Relaxed structures: F-43m ZnSe(110) on P21/c TlAsS2(001)

6 cells of ZnSe(110) on 2 of TlAsS2(001), with [001] along [010]; the film is strained by +2.0% and +0.6% in the plane and −0.7% along its normal. The learned potential PET-MAD placed the film on the substrate, for up to three pairs of terminations. DFT then relaxed up to 6 Å on each side of the interface, with the rest of the substrate held and the rest of the film rigid, and the same atoms of each slab alone.

The interface (32 As, 64 S, 60 Se, 32 Tl and 60 Zn atoms), relaxed in r2SCAN+rVV10:
248
Lattice="0 11.3571 0 -12.2167 0 0 0 0 56" pbc="T T F"
Tl -7.015 9.481 6.58
Tl -0.906 9.481 6.58
Tl -10.259 6.407 6.981
Tl -4.151 6.407 6.981
S -10.162 9.422 7.335
S -4.054 9.422 7.335
As -9.111 1.173 7.534
As -3.002 1.173 7.534
S -6.935 0.839 7.609
S -0.827 0.839 7.609
S -9.2 3.429 7.919
S -3.091 3.429 7.919
S -7.188 6.226 7.948
S -1.08 6.226 7.948
As -6.943 3.897 8.136
As -0.835 3.897 8.136
As -9.913 9.609 9.497
As -3.805 9.609 9.497
S -9.702 0.56 9.714
S -3.594 0.56 9.714
S -7.659 9.102 9.733
S -1.551 9.102 9.733
S -9.957 6.428 9.978
S -3.849 6.428 9.978
As -7.794 6.805 10.107
As -1.686 6.805 10.107
S -6.682 3.759 10.304
S -0.573 3.759 10.304
Tl -6.63 0.82 10.615
Tl -0.522 0.82 10.615
Tl -9.858 3.651 11.162
Tl -3.749 3.651 11.162
Tl -11.49 7.809 12.474
Tl -5.382 7.809 12.474
Tl -8.738 10.733 13.049
Tl -2.63 10.733 13.049
S -8.555 7.803 13.318
S -2.447 7.803 13.318
As -7.4 4.686 13.464
As -1.292 4.686 13.464
S -11.342 5.039 13.636
S -5.234 5.039 13.636
S -7.569 2.408 13.838
S -1.461 2.408 13.838
S -11.759 10.925 14.028
S -5.65 10.925 14.028
As -11.445 1.879 14.18
As -5.337 1.879 14.18
As -8.357 7.557 15.477
As -2.249 7.557 15.477
S -8.044 5.246 15.629
S -1.935 5.246 15.629
S -6.125 8.087 15.819
S -0.017 8.087 15.819
S -8.46 10.718 16.021
S -2.352 10.718 16.021
As -6.294 10.365 16.193
As -0.186 10.365 16.193
S -11.248 2.125 16.339
S -5.139 2.125 16.339
Tl -11.065 5.054 16.609
Tl -4.956 5.054 16.609
Tl -8.312 2.131 17.183
Tl -2.204 2.131 17.183
Tl -9.973 9.226 18.435
Tl -3.865 9.226 18.435
Tl -7.221 6.303 19.01
Tl -1.112 6.303 19.01
S -7.038 9.232 19.279
S -0.929 9.232 19.279
As -11.991 0.992 19.425
As -5.883 0.992 19.425
S -9.825 0.639 19.597
S -3.717 0.639 19.597
S -12.16 3.27 19.799
S -6.052 3.27 19.799
S -10.242 6.111 19.989
S -4.133 6.111 19.989
As -9.928 3.8 20.141
As -3.82 3.8 20.141
As -6.84 9.478 21.438
As -0.732 9.478 21.438
S -6.527 0.432 21.59
S -0.418 0.432 21.59
S -10.716 8.949 21.78
S -4.608 8.949 21.78
S -6.943 6.318 21.982
S -0.835 6.318 21.982
As -10.885 6.671 22.154
As -4.777 6.671 22.154
S -9.731 3.554 22.3
S -3.622 3.554 22.3
Tl -9.547 0.624 22.57
Tl -3.439 0.624 22.57
Tl -6.795 3.548 23.144
Tl -0.687 3.548 23.144
Tl -2.328 7.603 24.47
Tl -8.446 7.726 24.503
Tl -5.703 10.435 24.77
Tl -11.806 10.629 25.171
S -11.602 7.731 25.319
As -10.417 4.603 25.431
S -5.49 7.611 25.404
As -4.449 4.479 25.512
S -2.269 4.757 25.56
S -8.248 4.963 25.61
S -10.548 2.315 25.731
S -4.681 2.173 25.782
As -2.428 1.514 25.932
S -2.897 10.582 26.004
S -8.633 10.822 26.004
As -8.301 1.77 26.137
As -11.328 7.495 27.489
S -11.058 5.174 27.591
As -5.102 7.388 27.559
S -4.965 5.065 27.713
S -2.807 7.739 27.677
S -9.073 7.966 27.735
S -1.973 1.718 28.033
S -11.377 10.571 28.141
As -2.66 9.973 28.247
As -9.208 10.224 28.197
S -8.085 1.949 28.295
Tl -1.805 4.684 28.481
Tl -8.054 4.917 28.572
Tl -11.241 2.121 28.832
Tl -4.97 2.026 28.958
S -4.702 10.295 29.067
Se -2.23 0.803 31.334
Se -10.422 6.447 31.279
Se -6.296 6.478 31.311
Se -2.254 6.484 31.372
Zn -4.291 10.783 31.352
Se -10.377 0.705 31.476
Se -6.385 0.76 31.478
Zn -8.355 5.364 31.871
Zn -0.253 10.987 31.899
Zn -0.225 5.349 31.955
Zn -4.284 5.356 31.952
Zn -8.35 10.935 31.974
Se -4.286 9.261 33.339
Zn -10.384 2.14 33.43
Zn -6.331 2.115 33.444
Zn -2.269 2.057 33.383
Se -8.359 3.545 33.449
Zn -10.417 7.752 33.35
Zn -6.253 7.798 33.367
Zn -2.307 7.823 33.405
Se -4.285 3.499 33.461
Se -0.229 3.494 33.465
Se -8.357 9.106 33.488
Se -0.227 9.163 33.454
Se -10.394 0.679 35.422
Se -6.33 0.671 35.435
Se -2.255 0.671 35.419
Zn -8.361 4.981 35.444
Zn -4.288 4.966 35.445
Zn -0.226 4.966 35.443
Se -10.408 6.362 35.404
Se -6.314 6.371 35.4
Se -2.26 6.37 35.411
Zn -8.363 10.63 35.437
Zn -4.292 10.62 35.386
Zn -0.216 10.635 35.432
Zn -10.4 2.114 37.4
Zn -6.328 2.114 37.4
Zn -2.255 2.114 37.4
Se -8.364 3.511 37.399
Se -4.292 3.511 37.399
Se -0.219 3.511 37.399
Zn -10.4 7.793 37.4
Zn -6.328 7.793 37.4
Zn -2.255 7.793 37.4
Se -8.364 9.189 37.399
Se -4.292 9.189 37.399
Se -0.219 9.189 37.399
Se -10.4 0.671 39.382
Se -6.328 0.671 39.382
Se -2.255 0.671 39.382
Zn -8.364 4.953 39.382
Zn -4.291 4.953 39.382
Zn -0.219 4.953 39.382
Se -10.4 6.35 39.382
Se -6.328 6.35 39.382
Se -2.255 6.35 39.382
Zn -8.364 10.632 39.382
Zn -4.291 10.632 39.382
Zn -0.219 10.632 39.382
Zn -10.4 2.114 41.364
Zn -6.328 2.114 41.364
Zn -2.255 2.114 41.364
Se -8.364 3.511 41.364
Se -4.292 3.511 41.364
Se -0.219 3.511 41.364
Zn -10.4 7.793 41.364
Zn -6.328 7.793 41.364
Zn -2.255 7.793 41.364
Se -8.364 9.189 41.364
Se -4.292 9.189 41.364
Se -0.219 9.189 41.364
Se -10.4 0.671 43.346
Se -6.328 0.671 43.346
Se -2.255 0.671 43.346
Zn -8.364 4.953 43.346
Zn -4.291 4.953 43.346
Zn -0.219 4.953 43.346
Se -10.4 6.35 43.346
Se -6.328 6.35 43.346
Se -2.255 6.35 43.346
Zn -8.364 10.632 43.346
Zn -4.291 10.632 43.346
Zn -0.219 10.632 43.346
Zn -10.398 2.124 45.304
Zn -6.326 2.124 45.304
Zn -2.254 2.124 45.304
Se -8.363 3.527 45.342
Se -4.291 3.527 45.342
Se -0.219 3.527 45.342
Zn -10.398 7.803 45.304
Zn -6.326 7.803 45.304
Zn -2.254 7.803 45.304
Se -8.363 9.206 45.342
Se -4.291 9.206 45.342
Se -0.219 9.206 45.342
Se -10.4 0.67 47.294
Se -6.328 0.67 47.294
Se -2.256 0.67 47.294
Se -10.4 6.349 47.294
Se -6.328 6.349 47.294
Se -2.256 6.349 47.294
Zn -8.362 4.949 47.377
Zn -4.29 4.949 47.377
Zn -0.218 4.949 47.377
Zn -8.362 10.627 47.377
Zn -4.29 10.627 47.377
Zn -0.218 10.627 47.377
Zn -10.403 2.531 48.808
Zn -6.331 2.531 48.808
Zn -2.259 2.531 48.808
Zn -10.403 8.21 48.808
Zn -6.331 8.21 48.808
Zn -2.259 8.21 48.808
Se -8.366 3.627 49.421
Se -4.294 3.627 49.421
Se -0.221 3.627 49.421
Se -8.366 9.306 49.421
Se -4.294 9.306 49.421
Se -0.221 9.306 49.421

The strained slab of F-43m ZnSe(110) alone (60 Se and 60 Zn atoms), relaxed in r2SCAN+rVV10:
120
Lattice="0 11.3571 0 -12.2167 0 0 0 0 32" pbc="T T F"
Se -10.403 0.786 6.952
Se -6.331 0.786 6.951
Se -2.259 0.786 6.952
Se -10.403 6.463 6.952
Se -6.331 6.464 6.952
Se -2.259 6.463 6.953
Zn -8.368 5.369 7.565
Zn -4.296 5.37 7.566
Zn -0.224 5.369 7.565
Zn -8.368 11.049 7.565
Zn -4.296 11.049 7.565
Zn -0.224 11.049 7.565
Zn -10.4 2.107 8.996
Zn -6.327 2.108 8.995
Zn -2.255 2.108 8.996
Zn -10.4 7.786 8.996
Zn -6.327 7.787 8.996
Zn -2.255 7.787 8.996
Se -8.365 3.507 9.08
Se -4.293 3.508 9.08
Se -0.221 3.508 9.08
Se -8.366 9.187 9.08
Se -4.292 9.188 9.08
Se -0.221 9.187 9.08
Se -10.401 0.687 11.032
Se -6.328 0.688 11.032
Se -2.256 0.688 11.032
Se -10.4 6.366 11.031
Se -6.329 6.366 11.032
Se -2.256 6.366 11.032
Zn -8.363 4.962 11.069
Zn -4.291 4.963 11.069
Zn -0.219 4.963 11.069
Zn -8.363 10.642 11.07
Zn -4.291 10.641 11.069
Zn -0.219 10.641 11.07
Zn -10.401 2.111 13.027
Zn -6.329 2.111 13.027
Zn -2.256 2.111 13.027
Se -8.365 3.508 13.027
Se -4.293 3.508 13.027
Se -0.22 3.508 13.027
Zn -10.401 7.79 13.027
Zn -6.329 7.79 13.027
Zn -2.256 7.79 13.027
Se -8.365 9.186 13.027
Se -4.293 9.186 13.027
Se -0.22 9.186 13.027
Se -10.401 0.668 15.009
Se -6.329 0.668 15.009
Se -2.256 0.668 15.009
Zn -8.365 4.95 15.01
Zn -4.293 4.95 15.01
Zn -0.22 4.95 15.01
Se -10.401 6.347 15.009
Se -6.329 6.347 15.009
Se -2.256 6.347 15.009
Zn -8.365 10.629 15.01
Zn -4.293 10.629 15.01
Zn -0.22 10.629 15.01
Zn -10.401 2.111 16.992
Zn -6.329 2.111 16.992
Zn -2.256 2.111 16.992
Se -8.365 3.508 16.992
Se -4.293 3.508 16.992
Se -0.22 3.508 16.992
Zn -10.401 7.79 16.992
Zn -6.329 7.79 16.992
Zn -2.256 7.79 16.992
Se -8.365 9.186 16.992
Se -4.293 9.186 16.992
Se -0.22 9.186 16.992
Se -10.401 0.668 18.974
Se -6.329 0.668 18.974
Se -2.256 0.668 18.974
Zn -8.365 4.95 18.974
Zn -4.293 4.95 18.974
Zn -0.22 4.95 18.974
Se -10.401 6.347 18.974
Se -6.329 6.347 18.974
Se -2.256 6.347 18.974
Zn -8.365 10.629 18.974
Zn -4.293 10.629 18.974
Zn -0.22 10.629 18.974
Zn -10.399 2.121 20.932
Zn -6.327 2.121 20.932
Zn -2.255 2.121 20.932
Zn -10.399 7.8 20.932
Zn -6.327 7.8 20.932
Zn -2.255 7.8 20.932
Se -8.364 3.524 20.97
Se -4.292 3.524 20.97
Se -0.22 3.524 20.97
Se -8.364 9.203 20.97
Se -4.292 9.203 20.97
Se -0.22 9.203 20.97
Se -10.401 0.667 22.922
Se -6.329 0.667 22.922
Se -2.257 0.667 22.922
Se -10.401 6.346 22.922
Se -6.329 6.346 22.922
Se -2.257 6.346 22.922
Zn -8.363 4.946 23.005
Zn -4.291 4.946 23.005
Zn -0.219 4.946 23.005
Zn -8.363 10.624 23.005
Zn -4.291 10.624 23.005
Zn -0.219 10.624 23.005
Zn -10.404 2.528 24.436
Zn -6.332 2.528 24.436
Zn -2.26 2.528 24.436
Zn -10.404 8.207 24.436
Zn -6.332 8.207 24.436
Zn -2.26 8.207 24.436
Se -8.367 3.624 25.049
Se -4.295 3.624 25.049
Se -0.223 3.624 25.049
Se -8.367 9.303 25.049
Se -4.295 9.303 25.049
Se -0.223 9.303 25.049
